Relaxed surfaces of Cu2GaCd5S8 (P-42m)

Miller indices refer to the conventional cell with roughly a = 5.7 Å, c = 11.2 Å. A slab's termination, or an adsorbate's site, needn't be the most stable one. Unless it was free, the lattice is the bulk crystal's, which may come from another functional.

A (110) slab (15 Cd, 6 Cu, 3 Ga and 24 S atoms, net moment 1.3 μB), relaxed in RPBE with the first 24 atoms held:
48
Lattice="8.1252 0 0 0 11.6579 0 0 0 24.6742" pbc="T T F"
S 0 1.442 5.839
S 0 6.981 5.95
S 4.063 1.251 6.011
S 4.063 6.943 6.113
Cd 2.078 2.658 6.436
Cd 6.047 2.658 6.436
Cd 1.98 8.332 6.534
Cd 6.145 8.332 6.534
Cd 0 0.062 8.02
Cu 4.063 0.054 7.997
Cu 0 5.97 8.027
S 2.033 4.595 8.104
S 6.092 4.595 8.104
Ga 4.063 5.802 8.12
S 2.165 10.279 8.089
S 5.96 10.279 8.089
S 4.063 1.404 10.003
Cd 2.031 2.956 10.14
Cd 6.094 2.956 10.14
S 4.063 7.065 10.125
Cd 2.031 8.702 10.14
Cd 6.094 8.702 10.14
S 0 7.065 10.156
S 0 1.404 10.278
Cu 4.063 5.791 12.111
Cd 4.063 0.008 12.166
S 2.011 4.556 12.208
S 6.115 4.556 12.208
Ga 0 5.809 12.151
S 1.892 10.25 12.186
S 6.233 10.25 12.186
Cu 0 11.652 12.151
S 0 1.419 14.091
S 0 7.12 14.108
S 4.063 7.16 14.054
Cd 2.019 8.789 14.328
Cd 6.106 8.789 14.328
S 4.063 1.407 14.368
Cd 2.005 2.979 14.363
Cd 6.12 2.979 14.363
Cu 0 5.486 15.741
Ga 4.063 5.566 15.679
Cu 4.063 11.279 15.793
Cd 0 11.321 15.916
S 2.082 4.668 16.357
S 6.043 4.668 16.357
S 2.183 10.215 16.423
S 5.942 10.215 16.423

A (110) slab (15 Cd, 6 Cu, 3 Ga and 24 S atoms, net moment 1.3 μB), relaxed in RPBE with the first 24 atoms held:
48
Lattice="8.1252 0 0 0 11.6579 0 0 0 24.6742" pbc="T T F"
S 2.08 4.665 5.825
S 6.045 4.665 5.825
S 2.182 10.251 5.754
S 5.943 10.251 5.754
Cd 0 11.358 6.262
Cu 0 5.495 6.434
Cu 4.063 11.311 6.387
Ga 4.063 5.569 6.485
S 4.063 1.432 7.825
Cd 2.015 8.818 7.842
Cd 6.11 8.818 7.842
Cd 2.009 3.01 7.851
Cd 6.116 3.01 7.851
S 0 1.447 8.098
S 0 7.14 8.054
S 4.063 7.189 8.087
Cu 0 0 10.003
Cd 4.063 0 10.003
S 2.016 4.593 10.003
S 6.109 4.593 10.003
Ga 0 5.829 10.003
Cu 4.063 5.829 10.003
S 1.894 10.254 10.003
S 6.232 10.254 10.003
S 0 1.34 11.948
Cd 2.019 2.906 11.981
Cd 6.106 2.906 11.981
S 0 7.048 12.033
Cd 2.03 8.705 12.016
Cd 6.095 8.705 12.016
S 4.063 7.05 12.056
S 4.063 1.364 12.216
S 2.032 4.553 14.036
S 6.094 4.553 14.036
Ga 4.063 5.758 14.04
Cu 0 5.911 14.147
S 2.165 10.234 14.109
S 5.96 10.234 14.109
Cd 0 0.012 14.218
Cu 4.063 -0.001 14.218
Cd 1.979 8.267 15.637
Cd 6.146 8.267 15.637
Cd 2.078 2.638 15.725
Cd 6.048 2.638 15.725
S 4.063 6.881 16.059
S 4.063 1.234 16.174
S 0 6.916 16.226
S 0 1.436 16.362

A (110) slab with CO2H added as an adsorbate (1 C, 15 Cd, 6 Cu, 3 Ga, 1 H, 2 O and 24 S atoms, net moment 0.5 μB), relaxed in RPBE with the first 24 atoms held:
52
Lattice="8.1252 0 0 0 11.6579 0 0 0 24.6742" pbc="T T F"
S 2.08 4.665 5.825
S 6.045 4.665 5.825
S 2.182 10.251 5.754
S 5.943 10.251 5.754
Cd 0 11.358 6.262
Cu 0 5.495 6.434
Cu 4.063 11.311 6.387
Ga 4.063 5.569 6.485
S 4.063 1.432 7.825
Cd 2.015 8.818 7.842
Cd 6.11 8.818 7.842
Cd 2.009 3.01 7.851
Cd 6.116 3.01 7.851
S 0 1.447 8.098
S 0 7.14 8.054
S 4.063 7.189 8.087
Cu 0 0 10.003
Cd 4.063 0 10.003
S 2.016 4.593 10.003
S 6.109 4.593 10.003
Ga 0 5.829 10.003
Cu 4.063 5.829 10.003
S 1.894 10.254 10.003
S 6.232 10.254 10.003
S 0.002 1.356 11.952
Cd 1.997 2.934 11.986
Cd 6.126 2.923 11.972
S -0.001 7.057 12.042
Cd 2.013 8.711 12.011
Cd 6.107 8.707 12.007
S 4.058 7.059 12.08
S 4.06 1.408 12.196
Cu 4.057 11.277 13.575
S 6.086 4.572 14.043
S 2.035 4.559 14.067
Ga 4.054 5.788 14.056
S 6 10.248 14.142
Cd 0.006 0.08 14.185
Cu 0.01 5.995 14.159
S 2.125 10.236 14.157
Cd 6.178 8.26 15.634
Cd 1.954 8.244 15.659
Cd 6.234 2.964 15.947
Cd 1.886 2.973 16.018
S 4.073 6.913 16.075
S 8.118 6.903 16.295
S 8.112 1.436 16.43
S 4.094 2.323 17.309
C 3.714 3.757 18.309
O 2.601 4.266 18.343
O 4.769 4.193 19.044
H 4.459 4.99 19.521

A (110) slab with CO2H added as an adsorbate (1 C, 15 Cd, 6 Cu, 3 Ga, 1 H, 2 O and 24 S atoms, net moment 1 μB), relaxed in RPBE with the first 24 atoms held:
52
Lattice="8.1252 0 0 0 11.6579 0 0 0 24.6742" pbc="T T F"
S 0 1.442 5.839
S 0 6.981 5.95
S 4.063 1.251 6.011
S 4.063 6.943 6.113
Cd 2.078 2.658 6.436
Cd 6.047 2.658 6.436
Cd 1.98 8.332 6.534
Cd 6.145 8.332 6.534
Cd 0 0.062 8.02
Cu 4.063 0.054 7.997
Cu 0 5.97 8.027
S 2.033 4.595 8.104
S 6.092 4.595 8.104
Ga 4.063 5.802 8.12
S 2.165 10.279 8.089
S 5.96 10.279 8.089
S 4.063 1.404 10.003
Cd 2.031 2.956 10.14
Cd 6.094 2.956 10.14
S 4.063 7.065 10.125
Cd 2.031 8.702 10.14
Cd 6.094 8.702 10.14
S 0 7.065 10.156
S 0 1.404 10.278
Ga 0.009 5.794 12.137
Cu 4.082 5.788 12.108
Cu 0.017 11.635 12.133
Cd 4.028 0.018 12.164
S 6.127 4.548 12.217
S 2.02 4.571 12.186
S 1.891 10.219 12.228
S 6.22 10.272 12.188
S 0 1.459 14.08
S 0.053 7.07 14.119
S 4.083 7.116 14.092
Cd 6.148 8.665 14.153
S 4.035 1.5 14.308
Cd 6.132 3.013 14.419
Cd 1.994 3.071 14.358
Cd 2.067 8.757 14.367
Cu 3.293 11.611 15.656
Cu 0.044 5.466 15.794
Ga 4.121 5.582 15.794
Cd 0.233 11.392 15.841
S 6.097 4.64 16.419
S 2.126 4.672 16.42
S 6.168 10.11 16.37
S 2.162 10.022 16.611
C 6.396 8.726 17.571
O 5.481 7.971 17.804
H 0.132 9.229 17.795
O 7.593 8.614 18.181

A (110) slab (15 Cd, 6 Cu, 3 Ga and 24 S atoms, net moment 1.2 μB), relaxed in RPBE with the first 24 atoms held:
48
Lattice="8.1252 0 0 0 11.6579 0 0 0 24.6742" pbc="T T F"
S 2.08 4.665 5.825
S 6.045 4.665 5.825
S 2.182 10.251 5.754
S 5.943 10.251 5.754
Cd 0 11.358 6.262
Cu 0 5.495 6.434
Cu 4.063 11.311 6.387
Ga 4.063 5.569 6.485
S 4.063 1.432 7.825
Cd 2.015 8.818 7.842
Cd 6.11 8.818 7.842
Cd 2.009 3.01 7.851
Cd 6.116 3.01 7.851
S 0 1.447 8.098
S 0 7.14 8.054
S 4.063 7.189 8.087
Cu 0 0 10.003
Cd 4.063 0 10.003
S 2.016 4.593 10.003
S 6.109 4.593 10.003
Ga 0 5.829 10.003
Cu 4.063 5.829 10.003
S 1.894 10.254 10.003
S 6.232 10.254 10.003
S 0 1.375 11.911
Cd 1.993 2.966 12.047
Cd 6.132 2.966 12.047
S 0 7.038 12.041
Cd 2.016 8.701 12.02
Cd 6.108 8.7 12.019
S 4.062 7.061 12.064
S 4.063 1.417 12.178
Cu 4.062 11.295 13.569
S 2.046 4.547 14.106
S 6.079 4.547 14.106
Ga 4.062 5.77 14.058
S 2.115 10.266 14.118
S 6.01 10.266 14.118
Cd 0 0.18 14.205
Cu 0 5.879 14.153
Cd 6.144 8.288 15.649
Cd 1.981 8.289 15.65
S 4.062 6.931 16.062
Cd 2.113 2.931 16.221
Cd 6.012 2.93 16.221
S -0.001 6.937 16.215
S 0 1.584 16.321
S 4.063 2.84 17.662

A (110) slab with CO2H added as an adsorbate (1 C, 15 Cd, 6 Cu, 3 Ga, 1 H, 2 O and 24 S atoms, net moment 0.8 μB), relaxed in RPBE with the first 24 atoms held:
52
Lattice="8.1252 0 0 0 11.6579 0 0 0 24.6742" pbc="T T F"
S 2.08 4.665 5.825
S 6.045 4.665 5.825
S 2.182 10.251 5.754
S 5.943 10.251 5.754
Cd 0 11.358 6.262
Cu 0 5.495 6.434
Cu 4.063 11.311 6.387
Ga 4.063 5.569 6.485
S 4.063 1.432 7.825
Cd 2.015 8.818 7.842
Cd 6.11 8.818 7.842
Cd 2.009 3.01 7.851
Cd 6.116 3.01 7.851
S 0 1.447 8.098
S 0 7.14 8.054
S 4.063 7.189 8.087
Cu 0 0 10.003
Cd 4.063 0 10.003
S 2.016 4.593 10.003
S 6.109 4.593 10.003
Ga 0 5.829 10.003
Cu 4.063 5.829 10.003
S 1.894 10.254 10.003
S 6.232 10.254 10.003
S 0.022 1.298 12.016
Cd 1.84 3.058 12.027
Cd 6.346 3.078 12.01
Cd 1.994 8.644 11.976
Cd 6.111 8.646 11.975
S 4.098 1.728 12.123
S 4.049 7.033 12.079
S 8.115 6.996 12.058
S 2.001 4.563 14.115
S 6.083 4.571 14.088
Ga 4.047 5.753 14.06
S 3.938 1.275 14.181
Cu 8.118 5.906 14.232
S 1.995 9.957 14.241
S 6.206 9.989 14.215
Cd 0.088 0.072 14.311
Cu 4.103 10.659 14.261
Cd 5.859 2.53 15.626
Cd 1.899 8.006 15.794
Cd 6.226 8.032 15.753
S 4.073 6.779 16.13
Cd 1.645 3.134 16.213
S 7.948 1.435 16.455
S 8.112 6.64 16.463
O 4.016 2.783 17.031
C 3.672 3.424 18.095
O 2.499 3.825 18.291
H 4.444 3.618 18.865

A (110) slab with CO2H added as an adsorbate (1 C, 15 Cd, 6 Cu, 3 Ga, 1 H, 2 O and 24 S atoms, net moment 0.7 μB), relaxed in RPBE with the first 24 atoms held:
52
Lattice="8.1252 0 0 0 11.6579 0 0 0 24.6742" pbc="T T F"
S 2.08 4.665 5.825
S 6.045 4.665 5.825
S 2.182 10.251 5.754
S 5.943 10.251 5.754
Cd 0 11.358 6.262
Cu 0 5.495 6.434
Cu 4.063 11.311 6.387
Ga 4.063 5.569 6.485
S 4.063 1.432 7.825
Cd 2.015 8.818 7.842
Cd 6.11 8.818 7.842
Cd 2.009 3.01 7.851
Cd 6.116 3.01 7.851
S 0 1.447 8.098
S 0 7.14 8.054
S 4.063 7.189 8.087
Cu 0 0 10.003
Cd 4.063 0 10.003
S 2.016 4.593 10.003
S 6.109 4.593 10.003
Ga 0 5.829 10.003
Cu 4.063 5.829 10.003
S 1.894 10.254 10.003
S 6.232 10.254 10.003
S 0.002 1.328 11.978
Cd 1.833 3.081 12.038
Cd 6.296 3.08 12.036
S 0.001 7.003 12.048
Cd 2.016 8.639 11.972
Cd 6.112 8.639 11.972
S 4.064 7.034 12.064
S 4.064 1.724 12.343
S 2.016 4.614 14.095
S 6.114 4.614 14.092
Ga 4.064 5.784 14.064
Cd 0.001 0.032 14.235
Cu 0.002 5.935 14.245
S 1.986 9.992 14.186
S 6.141 9.992 14.186
Cu 4.064 10.741 14.33
S 4.068 1.368 14.445
Cd 2.026 2.739 15.84
Cd 6.111 2.746 15.842
Cd 1.908 8.069 15.773
Cd 6.221 8.069 15.772
S 4.065 6.814 16.128
S 0.004 1.364 16.369
S 0.002 6.7 16.453
O 2.923 3.176 17.837
O 5.217 3.188 17.839
C 4.069 3.334 18.353
H 4.067 3.639 19.423

A (110) slab with CO2H added as an adsorbate (1 C, 15 Cd, 6 Cu, 3 Ga, 1 H, 2 O and 24 S atoms, net moment 1.2 μB), relaxed in RPBE with the first 24 atoms held:
52
Lattice="8.1252 0 0 0 11.6579 0 0 0 24.6742" pbc="T T F"
S 0 1.442 5.839
S 0 6.981 5.95
S 4.063 1.251 6.011
S 4.063 6.943 6.113
Cd 2.078 2.658 6.436
Cd 6.047 2.658 6.436
Cd 1.98 8.332 6.534
Cd 6.145 8.332 6.534
Cd 0 0.062 8.02
Cu 4.063 0.054 7.997
Cu 0 5.97 8.027
S 2.033 4.595 8.104
S 6.092 4.595 8.104
Ga 4.063 5.802 8.12
S 2.165 10.279 8.089
S 5.96 10.279 8.089
S 4.063 1.404 10.003
Cd 2.031 2.956 10.14
Cd 6.094 2.956 10.14
S 4.063 7.065 10.125
Cd 2.031 8.702 10.14
Cd 6.094 8.702 10.14
S 0 7.065 10.156
S 0 1.404 10.278
S 6.063 4.639 12.117
Ga 0.005 5.772 12.11
Cu 3.948 5.81 12.103
Cd 4.087 11.58 12.096
Cu 0.024 0.027 12.16
S 1.982 4.495 12.224
S 1.889 10.264 12.217
S 6.254 10.209 12.317
S 8.113 1.548 14.06
S 8.107 6.992 14.105
S 3.794 7.111 14.054
Cd 5.963 8.364 14.071
S 4.202 1.586 14.249
Cd 6.243 3.285 14.299
Cd 1.824 8.871 14.381
Cd 1.975 3.118 14.551
Cd 7.362 11.511 15.779
Cu 0.043 5.483 15.88
S 4.695 0.526 16.034
Ga 4.085 5.907 16.04
Cu 2.86 11.038 16.285
S 6.061 4.715 16.385
S 2.116 4.728 16.511
O 5.742 8.739 16.476
S 1.024 9.948 16.593
O 4.234 7.292 17.432
C 5.021 8.317 17.41
H 5.028 8.874 18.37

A (110) slab (15 Cd, 6 Cu, 3 Ga and 24 S atoms), relaxed in RPBE with the first 24 atoms held:
48
Lattice="8.1252 0 0 0 11.6579 0 0 0 24.6742" pbc="T T F"
S 2.08 4.665 5.825
S 6.045 4.665 5.825
S 2.182 10.251 5.754
S 5.943 10.251 5.754
Cd 0 11.358 6.262
Cu 0 5.495 6.434
Cu 4.063 11.311 6.387
Ga 4.063 5.569 6.485
S 4.063 1.432 7.825
Cd 2.015 8.818 7.842
Cd 6.11 8.818 7.842
Cd 2.009 3.01 7.851
Cd 6.116 3.01 7.851
S 0 1.447 8.098
S 0 7.14 8.054
S 4.063 7.189 8.087
Cu 0 0 10.003
Cd 4.063 0 10.003
S 2.016 4.593 10.003
S 6.109 4.593 10.003
Ga 0 5.829 10.003
Cu 4.063 5.829 10.003
S 1.894 10.254 10.003
S 6.232 10.254 10.003
Cd 1.821 3.046 11.96
Cd 6.304 3.048 11.961
Cd 2.016 8.641 11.951
Cd 6.11 8.642 11.953
S 8.124 1.282 12.075
S 0.001 7.021 12.059
S 4.063 7.03 12.079
S 4.063 1.706 12.403
S 1.985 4.627 14.024
S 6.14 4.631 14.025
Ga 4.061 5.762 14.043
Cu 0.002 6.013 14.249
S 2.009 9.913 14.247
S 6.116 9.91 14.252
Cd 8.124 11.499 14.263
Cu 4.063 10.69 14.403
S 4.067 1.32 14.513
Cd 1.868 2.589 15.434
Cd 6.265 2.597 15.435
Cd 1.894 7.959 15.785
Cd 6.231 7.954 15.79
S 4.062 6.697 16.15
S 0.002 1.34 16.458
S 0.003 6.61 16.527
